Relaxed surfaces of Nb12TaIn3 (Fm-3)

Miller indices refer to the conventional cell with roughly a = 10.6 Å. A slab's termination, or an adsorbate's site, needn't be the most stable one. Unless it was free, the lattice is the bulk crystal's, which may come from another functional.

A (111) slab (12 In, 48 Nb and 4 Ta atoms), relaxed in r2SCAN:
64
Lattice="7.4932 0 0 0 12.9786 0 0 0 27.1364" pbc="T T F"
In 0.017 4.32 7.523
Nb 1.654 0.165 8.441
Nb 6.556 1.412 8.415
Nb 3.008 4.967 8.395
Nb 5.469 6.59 8.415
Nb 2.764 7.859 8.446
Nb 6.778 11.449 8.469
In 7.477 8.659 8.837
In 3.763 2.159 8.887
Nb 0.896 2.627 9.746
Nb 5.585 4.402 9.737
Nb 1.034 5.957 9.731
Nb 4.611 9.129 9.744
Nb 1.845 10.914 9.739
Nb 4.77 12.405 9.756
Ta 7.485 0.011 10.701
Ta 3.758 6.48 10.661
Nb 2.804 0.555 11.236
Nb 5.616 2.147 11.243
Nb 2.835 3.79 11.248
Nb 6.54 7.048 11.22
Nb 1.866 8.636 11.214
Nb 6.571 10.275 11.214
In 0.002 4.333 12.035
In 3.744 10.81 12.052
Nb 5.596 0.013 12.778
Nb 0.959 1.634 12.789
Nb 4.675 4.858 12.776
Nb 1.873 6.507 12.774
Nb 4.7 8.107 12.762
Nb 0.93 11.331 12.776
In 3.75 2.168 13.578
In 7.49 8.647 13.558
Nb 2.788 9.181 14.347
Nb 6.539 2.709 14.374
Nb 1.873 4.308 14.362
Nb 6.565 5.958 14.36
Nb 5.644 10.803 14.358
Nb 2.817 12.464 14.36
In 0.003 0.006 15.085
In 3.744 6.482 15.102
Nb 4.669 0.541 15.923
Nb 1.881 2.18 15.922
Nb 4.7 3.767 15.917
Nb 0.912 7.025 15.888
Nb 5.624 8.669 15.893
Nb 0.943 10.26 15.9
Ta 3.755 10.805 16.435
Ta 7.482 4.336 16.476
Nb 6.629 1.687 17.392
Nb 2.713 4.858 17.405
Nb 5.655 6.413 17.399
Nb 2.85 8.189 17.39
Nb 6.47 11.389 17.381
Nb 1.902 12.88 17.398
In 7.477 8.656 18.249
In 3.762 2.157 18.299
Nb 0.983 2.956 18.69
Nb 5.771 4.226 18.721
Nb 0.739 5.849 18.742
Nb 4.684 9.404 18.721
Nb 2.092 10.65 18.695
Nb 4.461 12.345 18.667
In 3.73 6.495 19.613

A (111) slab (6 In, 24 Nb and 2 Ta atoms), relaxed in r2SCAN with the first 12 atoms held:
32
Lattice="7.4932 0 0 -3.7466 6.4893 0 0 0 26.3388" pbc="T T F"
Nb 2.77 0.543 11.276
Nb 5.638 2.127 11.276
Nb 2.832 3.819 11.276
In 0 4.326 12.039
Nb 5.638 0.014 12.771
Nb 0.94 1.599 12.771
Nb 4.662 4.876 12.771
In 3.747 2.163 13.568
Nb -0.94 2.727 14.366
Nb 1.855 4.312 14.366
Nb -0.915 5.94 14.366
In 0 0 15.098
In 0 4.326 7.533
Nb 1.718 0.11 8.417
Nb 6.539 1.433 8.417
Nb 2.983 4.947 8.417
In 3.747 2.163 8.939
Nb 0.905 2.629 9.75
Nb -1.922 4.391 9.75
Nb 1.017 5.958 9.75
Ta 0 0 10.635
Nb 4.655 0.552 15.931
Nb 1.897 2.182 15.931
Nb 4.687 3.756 15.931
Ta 0 4.326 16.459
Nb -0.87 1.674 17.408
Nb 2.732 4.899 17.408
Nb -1.862 6.406 17.408
In 3.747 2.163 18.34
Nb 0.985 2.964 18.685
Nb -1.673 4.155 18.685
Nb 0.688 5.861 18.685

A (100) slab (6 In, 24 Nb and 2 Ta atoms), relaxed in r2SCAN with the first 16 atoms held:
32
Lattice="7.4932 0 0 0 7.4932 0 0 0 24.1681" pbc="T T F"
In 0 0 10.126
Nb 2.807 0.977 10.126
Nb 0.977 2.807 10.126
Ta 3.747 3.747 10.126
Nb 6.516 4.686 10.126
Nb 4.686 6.516 10.126
Nb 5.601 1.892 11.42
Nb 1.892 5.601 11.42
Nb 2.832 2.832 12.749
Nb 4.662 4.662 12.749
In 3.747 0 12.775
Nb 0.915 0.915 12.801
In 0 3.747 12.775
Nb 6.578 6.578 12.801
Nb 5.638 1.855 14.13
Nb 1.855 5.638 14.13
In 3.747 0 7.335
In 0 3.747 7.335
Nb 0.955 0.955 7.651
Nb 2.792 2.792 7.681
Nb 4.702 4.702 7.681
Nb 6.538 6.538 7.651
Nb 5.57 1.923 8.697
Nb 1.923 5.57 8.697
Ta 0 0 15.388
Nb 2.81 0.876 15.379
Nb 0.876 2.81 15.379
Nb 6.617 4.683 15.379
Nb 4.683 6.617 15.379
In 3.747 3.747 15.64
Nb 5.763 1.73 16.598
Nb 1.73 5.763 16.598

A (311) slab (12 In, 48 Nb and 4 Ta atoms), relaxed in r2SCAN with the first 22 atoms held:
64
Lattice="7.4932 0 0 -3.7466 12.4261 0 0 0 27.6488" pbc="T T F"
In 3.747 3.389 11.81
Nb 5.638 1.126 12.174
Nb -0.94 4.272 12.227
Nb 2.832 10.48 12.195
In 0 11.296 12.609
Nb 4.723 5.928 13.007
Nb -1.855 9.007 13.028
Nb -2.832 12.135 12.976
Ta 0 6.778 13.408
Nb 2.832 1.42 13.84
Nb 1.855 4.548 13.788
Nb 2.77 7.628 13.809
In 0 2.259 14.207
Nb 5.601 0.004 14.642
Nb 4.662 3.076 14.621
Nb 0.94 9.283 14.589
In 3.747 10.167 15.005
Nb -0.915 4.832 15.39
Nb -1.855 7.904 15.369
Nb -0.94 11.05 15.422
In 3.747 5.648 15.804
Nb 0.915 6.487 16.171
In 3.653 1.25 7.739
Nb 6.413 0.207 7.838
Nb 0.863 1.947 8.442
Nb -1.998 11.497 8.371
Nb 4.711 8.086 8.521
In 0.024 9.109 8.464
Nb 2.029 6.968 9.048
Nb 2.723 3.708 9.111
Nb 2.907 9.865 9.115
In -0.079 4.643 9.236
Nb 5.646 2.262 9.707
Nb 0.969 11.598 9.73
Nb 4.521 5.438 9.897
Ta 3.724 12.42 10.335
Nb -1.886 10.145 10.548
Nb 2.757 0.864 10.602
Nb -0.95 7.095 10.612
In 3.738 7.93 11.149
Nb 0.914 2.603 11.326
Nb 1.862 5.656 11.366
Nb 0.926 8.702 11.351
Nb 0.999 0.285 16.252
Nb 1.865 3.375 16.302
Ta 3.762 1.149 16.518
Nb 6.543 1.966 17.076
Nb 2.808 8.222 17.066
Nb 1.89 11.317 17.107
In 0.007 9.05 17.294
Nb 4.621 3.658 17.783
Nb -1.869 6.801 17.816
Nb -2.78 9.857 17.855
In -0.033 4.424 18.401
Nb 2.12 2.134 18.54
Nb 2.732 5.493 18.502
Nb -0.746 11.604 18.49
Nb 4.87 0.977 19.05
In -3.604 12.361 19.151
Nb 0.744 7.121 19.287
Nb 1.902 9.938 19.318
Ta 3.693 7.84 19.775
Nb -1.091 8.716 19.934
Nb 5.227 5.763 20.036

A (210) slab (15 In, 60 Nb and 5 Ta atoms), relaxed in r2SCAN with the first 22 atoms held:
80
Lattice="10.597 0 0 5.2985 11.8478 0 0 0 27.8584" pbc="T T F"
Nb 10.597 7.07 12.142
Nb 5.299 7.093 12.189
In 0 0 12.744
Ta 5.299 0 12.744
Nb 5.299 4.778 13.347
Nb 10.597 4.755 13.3
Nb 2.676 0.579 13.902
Nb 7.922 0.579 13.902
In 2.649 3.554 13.929
In 7.948 3.554 13.929
Nb 6.593 9.455 13.941
Nb 9.303 9.502 13.917
Nb 11.891 9.502 13.917
Nb 14.601 9.455 13.941
Nb 7.922 6.53 13.956
Nb 13.273 6.53 13.956
Nb 5.299 2.331 14.512
Nb 10.597 2.354 14.559
Ta 5.299 7.109 15.114
In 10.597 7.109 15.114
Nb 5.299 0.016 15.669
Nb 10.597 0.039 15.716
Nb 10.597 4.953 7.782
Ta 5.299 9.398 8.247
Nb 10.597 2.521 8.738
In 2.637 1.139 9.048
In 7.96 1.139 9.048
Nb 2.376 4.181 9.148
Nb 8.221 4.181 9.148
Nb 7.802 9.961 9.224
Nb 13.392 9.961 9.224
Nb 9.293 7.024 9.307
Nb 11.901 7.024 9.307
Nb 3.994 7.151 9.381
Nb 6.603 7.151 9.381
Nb 5.299 11.821 9.78
Nb 5.299 0.119 9.932
In 5.299 4.625 10.193
Ta 10.597 4.758 10.554
Nb 10.597 9.567 10.84
Nb 5.299 9.503 11.001
Nb 1.314 2.363 11.476
Nb 9.283 2.363 11.476
Nb 2.675 5.332 11.472
Nb 7.922 5.332 11.472
Nb 7.977 11.235 11.519
Nb 13.217 11.235 11.519
Nb 4.009 2.333 11.561
Nb 6.588 2.333 11.561
In 7.963 8.307 11.624
In 13.231 8.307 11.624
In 7.941 10.654 16.223
In 13.253 10.654 16.223
Nb 4.014 4.784 16.339
Nb 6.583 4.784 16.339
Nb 7.909 7.726 16.326
Nb 13.285 7.726 16.326
Nb 2.677 1.762 16.373
Nb 7.92 1.762 16.373
Nb 9.275 4.76 16.378
Nb 11.919 4.76 16.378
Nb 5.299 9.419 16.9
Nb 10.597 9.448 17.042
Ta 10.597 2.343 17.313
In 5.299 2.447 17.662
Nb 5.299 7.032 17.952
Nb 10.597 7.096 18.016
Nb 3.91 0.002 18.507
Nb 6.687 0.002 18.507
Nb 1.342 0.055 18.554
Nb 9.255 0.055 18.554
Nb 8.053 9.06 18.622
Nb 13.141 9.06 18.622
Nb 2.397 2.99 18.653
Nb 8.2 2.99 18.653
In 7.95 6.028 18.816
In 13.244 6.028 18.816
Nb 10.597 4.641 19.084
In 5.299 9.451 19.797
Nb 10.597 2.188 20.028

A (211) slab (15 In, 60 Nb and 5 Ta atoms), relaxed in r2SCAN:
80
Lattice="7.4932 0 0 0 18.3546 0 0 0 24.6803" pbc="T T F"
Nb 6.39 0.703 7.838
Nb 1.179 5.445 7.751
Nb 6.539 9.868 7.774
Nb 0.971 14.51 7.761
In 3.801 15.346 7.833
In 3.62 1.702 7.856
In 3.72 10.761 7.878
Nb 1.788 8.491 8.147
Nb 5.737 13.104 8.084
Nb 1.763 17.727 8.144
Nb 5.557 4.109 8.155
Ta 3.742 6.331 8.152
Nb 0.805 11.412 8.612
Nb 6.665 16.003 8.598
Nb 0.77 2.338 8.69
Nb 6.715 6.916 8.692
Nb 4.715 17.618 9.497
Nb 2.777 3.899 9.636
Nb 4.702 8.423 9.612
Nb 2.8 12.988 9.586
Nb 1.874 16.038 10.044
Nb 5.621 2.348 10.057
Nb 5.6 11.462 10.127
Nb 1.84 6.933 10.206
Ta 7.488 18.315 10.199
In 7.49 4.642 10.307
In 0.013 13.73 10.292
In 7.475 9.204 10.362
Nb 2.755 0.785 10.629
Nb 4.69 14.478 10.622
Nb 4.665 5.372 10.655
Nb 2.807 9.986 10.725
Nb 0.953 2.288 11.698
Nb 6.539 16.09 11.728
Nb 1.016 11.496 11.816
Nb 6.556 6.915 11.888
Nb 5.622 0.749 12.225
In 3.747 3.059 12.34
Ta 3.747 12.236 12.34
Nb 2.003 14.475 12.306
In 3.751 16.83 12.275
In 3.742 7.643 12.406
Nb 5.49 9.998 12.374
Nb 1.871 5.37 12.455
Nb 0.937 17.558 12.792
Nb 6.477 12.977 12.864
Nb 6.54 3.83 12.982
Nb 0.954 8.383 12.952
Nb 2.828 0.746 14.025
Nb 4.686 14.487 13.955
Nb 4.738 5.333 14.051
Nb 2.803 9.995 14.058
In 0.018 15.269 14.318
In 0.003 1.477 14.373
In 7.48 10.743 14.388
Ta 0.005 6.158 14.481
Nb 5.653 17.54 14.475
Nb 1.872 3.77 14.623
Nb 5.619 8.435 14.637
Nb 1.893 13.01 14.553
Nb 4.716 2.219 15.045
Nb 4.693 11.484 15.094
Nb 2.791 16.049 15.068
Nb 2.778 6.855 15.184
Nb 6.723 3.781 15.99
Nb 0.778 17.557 15.989
Nb 0.829 8.469 16.082
Nb 6.688 13.06 16.068
Nb 1.936 2.009 16.525
Nb 5.73 6.746 16.536
Nb 5.705 15.982 16.534
Ta 3.751 18.142 16.528
Nb 1.757 11.368 16.596
In 3.873 4.416 16.824
Nb 1.104 5.415 16.842
In 3.692 9.127 16.847
In 3.774 13.712 16.802
Nb 6.314 0.674 16.929
Nb 6.522 9.963 16.919
Nb 0.955 14.605 16.907
